Relaxed structures from a DFT study of the etch step (*O)SiF3 + H2O(g) → *OH + SiF3(OH)(g) (H2O breaking the last Si-O back bond; once the site has reacted with 2 HF) on amorphous SiO2 with 4.1 OH per nm²

They can include metastable forms and reference structures, such as a clean host or a free molecule. Learned potentials proposed many of the starting structures, and made any amorphous part.

A slab (F3H15O60Si29), relaxed in r2SCAN+rVV10 with the first 34 atoms held:
107
Lattice="12.0481 0 0 -0.1842 12.0409 0 0 0 27.5" pbc="T T F"
H 6.495 8.504 6
H 1.397 2.37 6.221
H 5.891 4.253 6.189
H 11.44 11.547 6.235
O 0.269 11.591 6.618
O 0.771 2.226 6.933
O 8.161 3.645 7.092
H 10.633 4.226 7.212
Si 6.606 3.958 7.436
Si 6.571 8.685 7.449
Si 0.771 0.764 7.654
O 7.192 10.182 7.743
H 2.94 4.14 7.884
Si 9.444 3.98 8.027
O 5.941 2.668 8.148
O 7.549 7.546 8.092
O 5.076 8.57 8.086
O 2.237 0.405 8.21
O 6.488 5.182 8.481
O 9.145 0.083 8.704
O 11.695 0.874 8.784
O 9.067 5.368 8.81
O 3.884 10.753 8.875
O 9.703 2.679 8.951
Si 7.654 6.183 8.968
Si 7.948 10.878 9
Si 3.326 0.06 9.347
Si 10.2 1.178 9.301
Si 4.285 9.267 9.312
O 8.806 9.659 9.647
O 2.968 8.441 9.835
O 6.863 11.426 10.101
O 5.329 9.28 10.562
O 2.308 11.819 10.685
Si 2.98 4.287 9.341
O 2.882 5.874 9.53
O 4.454 1.177 9.653
Si 5.343 2.527 9.657
O 4.376 3.773 9.969
O 1.808 3.535 10.171
O 7.315 6.454 10.518
Si 2.89 7.039 10.617
O 6.496 2.617 10.798
O 10.302 1.057 10.904
Si 9.188 9.473 11.216
O 11.671 3.217 11.449
O 1.524 6.973 11.464
O 4.239 6.991 11.524
O 10.659 10.017 11.531
O 8.99 3.171 11.741
Si 1.222 3.279 11.662
O 9.061 7.931 11.692
Si 7.083 11.473 11.716
Si 10.393 2.349 11.888
Si 5.029 8.372 11.899
Si 7.564 2.43 11.996
Si 7.699 7.058 11.958
O 7.916 0.856 12.066
O 8.144 10.327 12.096
Si 1.997 0.249 12.151
O 1.865 1.885 12.242
H 10.81 6.746 12.241
O 11.327 5.986 12.543
O 6.468 7.978 12.511
O 0.364 11.67 12.451
O 1.49 4.584 12.635
Si 0.9 6.113 12.683
O 5.845 11.301 12.745
O 4 9.182 12.83
Si 11.331 10.574 12.894
O 8.009 5.925 13.043
O 2.806 11.594 13.229
O 10.665 1.888 13.4
O 7.064 2.793 13.494
O -0.11 9.247 13.589
Si 3.359 10.214 13.897
O 10.287 11.318 13.894
O 1.242 6.968 14.027
H 10.418 5.347 14.053
Si 5.906 11.299 14.404
Si 10.26 0.775 14.503
Si 8.427 6.128 14.623
Si 0.912 8.469 14.57
O 2.225 9.395 14.7
O 8.692 1.012 14.83
Si 7.322 1.89 14.84
O 9.815 5.275 14.816
O 6.147 0.786 14.93
O 8.744 7.705 14.858
O 4.531 10.637 14.918
H 8.013 10.721 14.889
H 8.028 8.336 15.006
O 7.118 10.368 14.951
O 7.307 5.626 15.65
O 11.164 0.921 15.823
H 7.122 4.676 15.752
O 0.238 8.305 16.025
O 7.326 2.899 16.102
H 10.02 4.1 16.077
H 10.975 1.728 16.33
H 8.206 3.008 16.527
F 10.111 9.674 16.544
O 9.945 3.388 16.754
Si 11.128 8.607 17.075
F 10.367 7.287 17.443
H 10.152 3.814 17.592
F 11.753 9.165 18.397

A slab (F3H15O60Si29), relaxed in r2SCAN+rVV10 with the first 34 atoms held:
107
Lattice="12.0481 0 0 -0.1842 12.0409 0 0 0 27.5" pbc="T T F"
H 6.495 8.504 6
H 1.397 2.37 6.221
H 5.891 4.253 6.189
H 11.44 11.547 6.235
O 0.269 11.591 6.618
O 0.771 2.226 6.933
O 8.161 3.645 7.092
H 10.633 4.226 7.212
Si 6.606 3.958 7.436
Si 6.571 8.685 7.449
Si 0.771 0.764 7.654
O 7.192 10.182 7.743
H 2.94 4.14 7.884
Si 9.444 3.98 8.027
O 5.941 2.668 8.148
O 7.549 7.546 8.092
O 5.076 8.57 8.086
O 2.237 0.405 8.21
O 6.488 5.182 8.481
O 9.145 0.083 8.704
O 11.695 0.874 8.784
O 9.067 5.368 8.81
O 3.884 10.753 8.875
O 9.703 2.679 8.951
Si 7.654 6.183 8.968
Si 7.948 10.878 9
Si 3.326 0.06 9.347
Si 10.2 1.178 9.301
Si 4.285 9.267 9.312
O 8.806 9.659 9.647
O 2.968 8.441 9.835
O 6.863 11.426 10.101
O 5.329 9.28 10.562
O 2.308 11.819 10.685
Si 2.978 4.285 9.342
O 2.884 5.874 9.527
O 4.455 1.176 9.652
Si 5.343 2.526 9.657
O 4.374 3.771 9.969
O 1.804 3.538 10.172
O 7.318 6.443 10.525
Si 2.896 7.037 10.614
O 6.493 2.617 10.798
O 10.3 1.056 10.904
Si 9.192 9.476 11.215
O 11.671 3.211 11.457
O 1.535 6.977 11.467
O 4.248 6.988 11.517
O 10.664 10.013 11.526
O 8.988 3.173 11.726
Si 1.221 3.278 11.666
O 9.059 7.932 11.693
Si 7.084 11.47 11.717
Si 10.389 2.346 11.893
Si 5.022 8.376 11.897
Si 7.566 2.428 11.993
Si 7.693 7.068 11.957
O 7.913 0.854 12.067
O 8.143 10.322 12.093
Si 1.995 0.25 12.152
O 1.871 1.886 12.241
H 10.833 6.76 12.186
O 0.36 11.674 12.446
O 11.333 5.998 12.511
O 6.463 7.987 12.513
O 1.49 4.586 12.635
Si 0.905 6.116 12.681
O 5.845 11.288 12.744
O 3.988 9.176 12.828
Si 11.325 10.582 12.894
O 7.996 5.965 13.085
O 2.802 11.59 13.23
O 10.637 1.889 13.405
O 7.077 2.797 13.492
O -0.112 9.253 13.587
Si 3.351 10.21 13.897
O 10.271 11.321 13.877
H 10.483 5.479 14.043
O 1.229 6.969 14.028
Si 5.905 11.294 14.403
Si 10.256 0.772 14.517
Si 8.504 6.232 14.617
Si 0.9 8.471 14.574
O 2.221 9.389 14.704
O 8.679 0.994 14.85
Si 7.322 1.895 14.844
O 9.898 5.431 14.823
H 8.027 8.477 14.842
O 6.153 0.776 14.931
O 8.734 7.814 14.876
O 7.128 10.365 14.947
O 4.533 10.623 14.912
H 7.984 10.801 15.031
O 7.394 5.598 15.645
O 11.18 0.901 15.815
H 7.208 3.841 15.926
O 0.217 8.309 16.024
O 7.326 2.889 16.109
H 10.257 4.015 16.156
H 11.006 1.74 16.3
H 7.292 6.061 16.481
F 10.168 9.796 16.537
O 10.193 3.25 16.748
H 9.242 3.075 16.798
Si 11.121 8.671 17.072
F 10.264 7.406 17.421
F 11.77 9.179 18.4

A slab (F3H15O60Si29), relaxed in r2SCAN+rVV10 with the first 34 atoms held:
107
Lattice="12.0481 0 0 -0.1842 12.0409 0 0 0 27.5" pbc="T T F"
H 6.495 8.504 6
H 1.397 2.37 6.221
H 5.891 4.253 6.189
H 11.44 11.547 6.235
O 0.269 11.591 6.618
O 0.771 2.226 6.933
O 8.161 3.645 7.092
H 10.633 4.226 7.212
Si 6.606 3.958 7.436
Si 6.571 8.685 7.449
Si 0.771 0.764 7.654
O 7.192 10.182 7.743
H 2.94 4.14 7.884
Si 9.444 3.98 8.027
O 5.941 2.668 8.148
O 7.549 7.546 8.092
O 5.076 8.57 8.086
O 2.237 0.405 8.21
O 6.488 5.182 8.481
O 9.145 0.083 8.704
O 11.695 0.874 8.784
O 9.067 5.368 8.81
O 3.884 10.753 8.875
O 9.703 2.679 8.951
Si 7.654 6.183 8.968
Si 7.948 10.878 9
Si 3.326 0.06 9.347
Si 10.2 1.178 9.301
Si 4.285 9.267 9.312
O 8.806 9.659 9.647
O 2.968 8.441 9.835
O 6.863 11.426 10.101
O 5.329 9.28 10.562
O 2.308 11.819 10.685
Si 2.977 4.285 9.342
O 2.88 5.873 9.53
O 4.455 1.176 9.652
Si 5.343 2.526 9.658
O 4.374 3.772 9.969
O 1.804 3.535 10.172
O 7.317 6.444 10.524
Si 2.895 7.038 10.615
O 6.493 2.617 10.8
O 10.3 1.056 10.904
Si 9.192 9.476 11.215
O 11.67 3.212 11.457
O 1.535 6.98 11.47
O 4.248 6.988 11.517
O 10.664 10.013 11.526
O 8.988 3.173 11.726
Si 1.221 3.278 11.665
O 9.058 7.932 11.693
Si 7.084 11.47 11.717
Si 10.388 2.346 11.893
Si 5.023 8.376 11.897
Si 7.566 2.428 11.994
Si 7.693 7.067 11.956
O 7.913 0.854 12.066
O 8.144 10.322 12.093
Si 1.995 0.249 12.152
O 1.87 1.885 12.242
H 10.831 6.76 12.194
O 0.362 11.671 12.447
O 11.332 5.997 12.513
O 6.464 7.986 12.513
O 1.491 4.586 12.633
Si 0.904 6.116 12.682
O 5.846 11.288 12.745
O 3.989 9.176 12.828
Si 11.325 10.581 12.894
O 7.997 5.963 13.081
O 2.804 11.59 13.229
O 10.637 1.889 13.405
O 7.078 2.796 13.494
O -0.114 9.252 13.589
Si 3.352 10.21 13.897
O 10.271 11.321 13.876
H 10.475 5.46 14.047
O 1.228 6.968 14.03
Si 5.906 11.294 14.404
Si 10.256 0.772 14.517
Si 8.499 6.221 14.616
Si 0.9 8.471 14.575
O 2.22 9.389 14.702
O 8.68 0.993 14.849
Si 7.323 1.894 14.846
O 9.887 5.41 14.824
H 8.034 8.469 14.84
O 6.153 0.775 14.932
O 8.736 7.802 14.88
O 7.128 10.364 14.947
O 4.533 10.621 14.912
H 7.985 10.8 15.03
O 7.384 5.589 15.638
O 11.181 0.898 15.814
H 7.207 3.838 15.934
O 0.219 8.311 16.026
O 7.327 2.886 16.113
H 10.254 4.006 16.162
H 11.008 1.737 16.302
H 7.239 6.076 16.453
F 10.162 9.787 16.531
H 9.25 3.067 16.821
O 10.2 3.244 16.759
Si 11.118 8.668 17.071
F 10.268 7.398 17.418
F 11.76 9.182 18.4

A slab (F3H15O60Si29), relaxed in r2SCAN+rVV10 with the first 34 atoms held:
107
Lattice="12.0481 0 0 -0.1842 12.0409 0 0 0 27.5" pbc="T T F"
H 6.495 8.504 6
H 1.397 2.37 6.221
H 5.891 4.253 6.189
H 11.44 11.547 6.235
O 0.269 11.591 6.618
O 0.771 2.226 6.933
O 8.161 3.645 7.092
H 10.633 4.226 7.212
Si 6.606 3.958 7.436
Si 6.571 8.685 7.449
Si 0.771 0.764 7.654
O 7.192 10.182 7.743
H 2.94 4.14 7.884
Si 9.444 3.98 8.027
O 5.941 2.668 8.148
O 7.549 7.546 8.092
O 5.076 8.57 8.086
O 2.237 0.405 8.21
O 6.488 5.182 8.481
O 9.145 0.083 8.704
O 11.695 0.874 8.784
O 9.067 5.368 8.81
O 3.884 10.753 8.875
O 9.703 2.679 8.951
Si 7.654 6.183 8.968
Si 7.948 10.878 9
Si 3.326 0.06 9.347
Si 10.2 1.178 9.301
Si 4.285 9.267 9.312
O 8.806 9.659 9.647
O 2.968 8.441 9.835
O 6.863 11.426 10.101
O 5.329 9.28 10.562
O 2.308 11.819 10.685
Si 2.982 4.285 9.342
O 2.875 5.872 9.533
O 4.453 1.177 9.652
Si 5.345 2.525 9.659
O 4.379 3.773 9.969
O 1.811 3.53 10.172
O 7.319 6.453 10.521
Si 2.897 7.038 10.617
O 6.496 2.606 10.8
O 10.302 1.057 10.905
Si 9.188 9.47 11.214
O 11.67 3.215 11.446
O 1.54 6.987 11.477
O 4.253 6.985 11.513
O 10.663 10.012 11.521
O 8.986 3.169 11.733
Si 1.221 3.28 11.662
O 9.059 7.931 11.703
Si 7.083 11.47 11.716
Si 10.39 2.354 11.887
Si 5.028 8.372 11.896
Si 7.562 2.424 12.004
Si 7.694 7.059 11.961
O 7.918 0.849 12.078
O 8.144 10.322 12.092
Si 1.993 0.25 12.151
O 1.864 1.886 12.244
H 10.804 6.755 12.219
O 11.325 5.986 12.489
O 6.467 7.984 12.515
O 0.356 11.677 12.455
O 1.484 4.589 12.632
Si 0.888 6.116 12.674
O 5.84 11.283 12.735
O 3.986 9.171 12.821
Si 11.311 10.591 12.886
O 7.993 5.939 13.062
O 2.801 11.588 13.229
O 10.661 1.897 13.401
O 7.066 2.795 13.496
O -0.136 9.273 13.608
Si 3.357 10.208 13.891
O 10.234 11.332 13.853
H 10.446 5.302 14.05
O 1.199 6.973 14.028
Si 5.915 11.279 14.394
Si 10.232 0.784 14.49
Si 8.486 6.089 14.618
Si 0.894 8.478 14.564
O 2.217 9.39 14.693
O 9.839 5.221 14.802
O 6.167 0.754 14.924
O 8.693 1.061 14.879
Si 7.295 1.918 14.87
O 7.133 10.338 14.921
O 4.538 10.615 14.908
H 8.023 10.704 14.859
O 8.81 7.658 14.95
H 8.094 8.309 14.959
O 7.327 5.519 15.603
O 11.212 0.825 15.774
H 7.203 3.85 15.946
O 0.222 8.326 16.031
O 7.199 2.886 16.133
H 11.192 1.602 16.337
H 7.328 5.94 16.497
F 10.142 9.818 16.471
Si 11.172 8.803 17.071
F 10.37 7.566 17.634
H 8.527 7.023 17.947
O 7.618 6.698 17.984
F 11.85 9.481 18.307
H 7.586 6.113 18.746

A slab (H14O59Si28), relaxed in r2SCAN+rVV10 with the first 34 atoms held:
101
Lattice="12.0481 0 0 -0.1842 12.0409 0 0 0 27.5" pbc="T T F"
H 6.495 8.504 6
H 1.397 2.37 6.221
H 5.891 4.253 6.189
H 11.44 11.547 6.235
O 0.269 11.591 6.618
O 0.771 2.226 6.933
O 8.161 3.645 7.092
H 10.633 4.226 7.212
Si 6.606 3.958 7.436
Si 6.571 8.685 7.449
Si 0.771 0.764 7.654
O 7.192 10.182 7.743
H 2.94 4.14 7.884
Si 9.444 3.98 8.027
O 5.941 2.668 8.148
O 7.549 7.546 8.092
O 5.076 8.57 8.086
O 2.237 0.405 8.21
O 6.488 5.182 8.481
O 9.145 0.083 8.704
O 11.695 0.874 8.784
O 9.067 5.368 8.81
O 3.884 10.753 8.875
O 9.703 2.679 8.951
Si 7.654 6.183 8.968
Si 7.948 10.878 9
Si 3.326 0.06 9.347
Si 10.2 1.178 9.301
Si 4.285 9.267 9.312
O 8.806 9.659 9.647
O 2.968 8.441 9.835
O 6.863 11.426 10.101
O 5.329 9.28 10.562
O 2.308 11.819 10.685
Si 2.985 4.285 9.341
O 2.896 5.873 9.528
O 4.458 1.173 9.653
Si 5.348 2.523 9.658
O 4.378 3.766 9.974
O 1.805 3.537 10.163
O 7.333 6.446 10.528
Si 2.896 7.037 10.615
O 6.51 2.609 10.789
O 10.29 1.04 10.902
Si 9.183 9.485 11.216
O 11.677 3.187 11.452
O 1.534 6.974 11.461
O 4.246 6.991 11.522
O 10.647 10.043 11.521
O 9.001 3.157 11.748
Si 1.228 3.275 11.657
O 9.063 7.949 11.701
Si 7.068 11.483 11.713
Si 10.397 2.323 11.894
Si 5.033 8.372 11.902
Si 7.564 2.432 12.005
Si 7.716 7.062 11.964
Si 1.982 0.255 12.144
O 7.911 0.855 12.087
O 8.122 10.324 12.103
O 1.895 1.893 12.239
H 10.775 6.739 12.326
O 11.314 5.945 12.444
O 0.319 11.738 12.424
O 6.47 7.959 12.517
O 1.48 4.584 12.624
Si 0.867 6.107 12.653
O 5.812 11.308 12.716
O 4.012 9.173 12.851
Si 11.313 10.62 12.878
O 8.071 5.955 13.065
O 2.751 11.558 13.228
O 10.683 1.86 13.402
O 7.041 2.829 13.48
O -0.071 9.319 13.564
H 10.447 4.575 13.943
Si 3.346 10.204 13.908
O 10.228 11.321 13.871
O 1.165 6.97 14.002
H 7.85 10.223 14.312
Si 5.889 11.315 14.378
Si 10.196 0.775 14.503
Si 8.799 5.875 14.521
O 9.772 4.587 14.632
Si 0.89 8.474 14.555
O 9.531 7.317 14.695
O 2.233 9.361 14.726
O 6.135 0.793 14.905
O 8.674 1.135 14.867
Si 7.263 1.954 14.86
O 7.106 10.392 14.899
O 4.504 10.679 14.918
H 10.225 7.444 15.354
O 7.698 5.579 15.694
O 11.145 0.808 15.813
H 7.07 6.273 15.905
H 7.294 3.851 16.044
O 0.141 8.237 15.981
O 7.108 2.901 16.138
H 11.029 1.541 16.421
H 0.05 8.997 16.561

A slab (H14O59Si28), relaxed in r2SCAN+rVV10 with the first 34 atoms held:
101
Lattice="12.0481 0 0 -0.1842 12.0409 0 0 0 27.5" pbc="T T F"
H 6.495 8.504 6
H 1.397 2.37 6.221
H 5.891 4.253 6.189
H 11.44 11.547 6.235
O 0.269 11.591 6.618
O 0.771 2.226 6.933
O 8.161 3.645 7.092
H 10.633 4.226 7.212
Si 6.606 3.958 7.436
Si 6.571 8.685 7.449
Si 0.771 0.764 7.654
O 7.192 10.182 7.743
H 2.94 4.14 7.884
Si 9.444 3.98 8.027
O 5.941 2.668 8.148
O 7.549 7.546 8.092
O 5.076 8.57 8.086
O 2.237 0.405 8.21
O 6.488 5.182 8.481
O 9.145 0.083 8.704
O 11.695 0.874 8.784
O 9.067 5.368 8.81
O 3.884 10.753 8.875
O 9.703 2.679 8.951
Si 7.654 6.183 8.968
Si 7.948 10.878 9
Si 3.326 0.06 9.347
Si 10.2 1.178 9.301
Si 4.285 9.267 9.312
O 8.806 9.659 9.647
O 2.968 8.441 9.835
O 6.863 11.426 10.101
O 5.329 9.28 10.562
O 2.308 11.819 10.685
Si 2.984 4.284 9.341
O 2.896 5.873 9.519
O 4.457 1.174 9.652
Si 5.347 2.523 9.659
O 4.379 3.769 9.972
O 1.81 3.535 10.169
O 7.325 6.443 10.527
Si 2.893 7.034 10.609
O 6.499 2.611 10.801
O 10.299 1.054 10.904
Si 9.192 9.481 11.215
O 11.674 3.207 11.449
O 1.524 6.964 11.445
O 4.242 6.987 11.518
O 10.663 10.019 11.531
O 8.992 3.169 11.74
Si 1.225 3.276 11.661
O 9.06 7.94 11.694
Si 7.08 11.474 11.714
Si 10.394 2.345 11.89
Si 5.019 8.374 11.896
Si 7.567 2.427 12.004
Si 7.699 7.07 11.959
O 7.917 0.852 12.076
O 8.139 10.326 12.094
Si 1.993 0.244 12.154
O 1.867 1.881 12.241
H 10.823 6.743 12.182
O 11.326 5.983 12.505
O 6.46 7.982 12.512
O 0.358 11.67 12.464
O 1.491 4.581 12.629
Si 0.897 6.111 12.669
O 5.832 11.296 12.728
O 3.99 9.175 12.829
Si 11.33 10.565 12.904
O 8.018 5.984 13.094
O 2.805 11.588 13.229
O 10.66 1.879 13.404
O 7.075 2.8 13.499
O -0.111 9.239 13.593
Si 3.345 10.205 13.9
O 10.255 11.307 13.881
O 1.231 6.964 14.009
H 10.454 5.531 14.107
Si 5.896 11.295 14.385
Si 10.236 0.765 14.495
Si 8.466 6.264 14.649
Si 0.902 8.459 14.599
O 2.221 9.388 14.705
H 7.863 8.498 14.847
H 8.005 10.731 14.831
O 6.155 0.768 14.922
O 8.685 1.027 14.857
Si 7.304 1.911 14.865
O 9.893 5.556 14.901
O 8.581 7.854 14.936
O 7.12 10.354 14.909
O 4.533 10.62 14.91
O 7.4 5.544 15.664
O 11.187 0.834 15.795
H 7.284 3.826 16.012
O 7.243 2.861 16.145
H 6.772 6.105 16.122
O 0.297 8.326 16.084
H 11.567 7.775 16.204
H 11.113 1.584 16.388

A slab (H14O59Si28), relaxed in r2SCAN+rVV10 with the first 34 atoms held:
101
Lattice="12.0481 0 0 -0.1842 12.0409 0 0 0 27.5" pbc="T T F"
H 6.495 8.504 6
H 1.397 2.37 6.221
H 5.891 4.253 6.189
H 11.44 11.547 6.235
O 0.269 11.591 6.618
O 0.771 2.226 6.933
O 8.161 3.645 7.092
H 10.633 4.226 7.212
Si 6.606 3.958 7.436
Si 6.571 8.685 7.449
Si 0.771 0.764 7.654
O 7.192 10.182 7.743
H 2.94 4.14 7.884
Si 9.444 3.98 8.027
O 5.941 2.668 8.148
O 7.549 7.546 8.092
O 5.076 8.57 8.086
O 2.237 0.405 8.21
O 6.488 5.182 8.481
O 9.145 0.083 8.704
O 11.695 0.874 8.784
O 9.067 5.368 8.81
O 3.884 10.753 8.875
O 9.703 2.679 8.951
Si 7.654 6.183 8.968
Si 7.948 10.878 9
Si 3.326 0.06 9.347
Si 10.2 1.178 9.301
Si 4.285 9.267 9.312
O 8.806 9.659 9.647
O 2.968 8.441 9.835
O 6.863 11.426 10.101
O 5.329 9.28 10.562
O 2.308 11.819 10.685
Si 2.986 4.284 9.34
O 2.899 5.872 9.522
O 4.457 1.174 9.653
Si 5.348 2.522 9.658
O 4.379 3.767 9.974
O 1.808 3.535 10.165
O 7.331 6.443 10.528
Si 2.897 7.036 10.61
O 6.509 2.609 10.789
O 10.295 1.044 10.903
Si 9.183 9.485 11.217
O 1.53 6.968 11.448
O 11.675 3.198 11.452
O 4.244 6.99 11.521
O 10.648 10.04 11.529
O 9 3.162 11.745
Si 1.227 3.273 11.657
O 9.063 7.947 11.696
Si 7.07 11.483 11.714
Si 10.397 2.33 11.891
Si 5.033 8.37 11.901
Si 7.565 2.433 12.003
Si 7.716 7.062 11.962
Si 1.984 0.248 12.148
O 7.913 0.856 12.085
O 8.124 10.325 12.102
O 1.88 1.885 12.239
H 10.793 6.751 12.347
O 0.334 11.706 12.448
O 11.328 5.955 12.479
O 6.47 7.956 12.515
O 1.489 4.58 12.626
Si 0.887 6.108 12.657
O 5.818 11.309 12.72
O 4.015 9.171 12.85
Si 11.304 10.608 12.896
O 8.071 5.955 13.065
O 2.771 11.564 13.225
O 10.682 1.866 13.399
O 7.045 2.83 13.479
O -0.113 9.29 13.591
H 10.468 4.657 13.95
Si 3.353 10.206 13.906
O 10.222 11.327 13.876
O 1.221 6.977 13.994
H 7.909 10.306 14.403
Si 5.893 11.315 14.383
Si 10.2 0.784 14.504
Si 8.79 5.909 14.526
Si 0.89 8.477 14.555
O 9.803 4.653 14.65
O 9.473 7.376 14.687
O 2.231 9.365 14.716
O 6.136 0.796 14.904
O 8.675 1.135 14.866
Si 7.265 1.956 14.859
O 7.098 10.382 14.915
O 4.51 10.672 14.921
H 10.137 7.554 15.363
O 7.693 5.589 15.699
O 11.152 0.833 15.809
H 7.045 6.269 15.893
H 7.299 3.856 16.036
O 0.094 8.316 15.966
O 7.114 2.907 16.135
H 11.033 1.564 16.417
H 0.561 7.958 16.722

A slab (H14O59Si28), relaxed in r2SCAN+rVV10 with the first 34 atoms held:
101
Lattice="12.0481 0 0 -0.1842 12.0409 0 0 0 27.5" pbc="T T F"
H 6.495 8.504 6
H 1.397 2.37 6.221
H 5.891 4.253 6.189
H 11.44 11.547 6.235
O 0.269 11.591 6.618
O 0.771 2.226 6.933
O 8.161 3.645 7.092
H 10.633 4.226 7.212
Si 6.606 3.958 7.436
Si 6.571 8.685 7.449
Si 0.771 0.764 7.654
O 7.192 10.182 7.743
H 2.94 4.14 7.884
Si 9.444 3.98 8.027
O 5.941 2.668 8.148
O 7.549 7.546 8.092
O 5.076 8.57 8.086
O 2.237 0.405 8.21
O 6.488 5.182 8.481
O 9.145 0.083 8.704
O 11.695 0.874 8.784
O 9.067 5.368 8.81
O 3.884 10.753 8.875
O 9.703 2.679 8.951
Si 7.654 6.183 8.968
Si 7.948 10.878 9
Si 3.326 0.06 9.347
Si 10.2 1.178 9.301
Si 4.285 9.267 9.312
O 8.806 9.659 9.647
O 2.968 8.441 9.835
O 6.863 11.426 10.101
O 5.329 9.28 10.562
O 2.308 11.819 10.685
Si 2.984 4.284 9.341
O 2.893 5.873 9.522
O 4.456 1.175 9.653
Si 5.347 2.524 9.659
O 4.379 3.77 9.971
O 1.811 3.533 10.169
O 7.325 6.441 10.528
Si 2.893 7.035 10.611
O 6.5 2.61 10.801
O 10.299 1.054 10.904
Si 9.191 9.48 11.215
O 11.673 3.207 11.448
O 1.525 6.968 11.449
O 4.243 6.988 11.519
O 10.662 10.018 11.53
O 8.993 3.169 11.74
Si 1.225 3.276 11.661
O 9.06 7.939 11.695
Si 7.081 11.474 11.714
Si 10.394 2.345 11.89
Si 5.02 8.374 11.896
Si 7.567 2.426 12.003
Si 7.698 7.069 11.959
O 7.918 0.851 12.076
O 8.139 10.325 12.095
Si 1.993 0.244 12.153
O 1.866 1.881 12.241
H 10.823 6.746 12.183
O 11.326 5.984 12.503
O 6.462 7.983 12.511
O 0.358 11.669 12.464
O 1.49 4.582 12.628
Si 0.896 6.113 12.67
O 5.832 11.298 12.728
O 3.993 9.177 12.829
Si 11.328 10.566 12.903
O 8.018 5.983 13.095
O 2.805 11.589 13.229
O 10.662 1.879 13.403
O 7.075 2.799 13.497
O -0.114 9.24 13.595
Si 3.347 10.206 13.9
O 10.251 11.307 13.877
O 1.227 6.965 14.012
H 10.456 5.544 14.113
Si 5.897 11.295 14.385
Si 10.237 0.765 14.494
Si 8.459 6.265 14.649
Si 0.901 8.461 14.6
O 2.22 9.389 14.703
H 8.01 10.704 14.796
O 6.159 0.767 14.923
O 8.688 1.034 14.86
Si 7.305 1.912 14.864
O 9.892 5.566 14.905
H 7.847 8.488 14.865
O 7.12 10.35 14.907
O 4.533 10.623 14.911
O 8.574 7.853 14.954
O 7.36 5.555 15.637
O 11.192 0.826 15.792
H 7.258 3.833 15.989
O 7.243 2.87 16.139
O 0.297 8.333 16.086
H 11.56 7.792 16.203
H 6.956 6.11 16.307
H 11.124 1.577 16.384
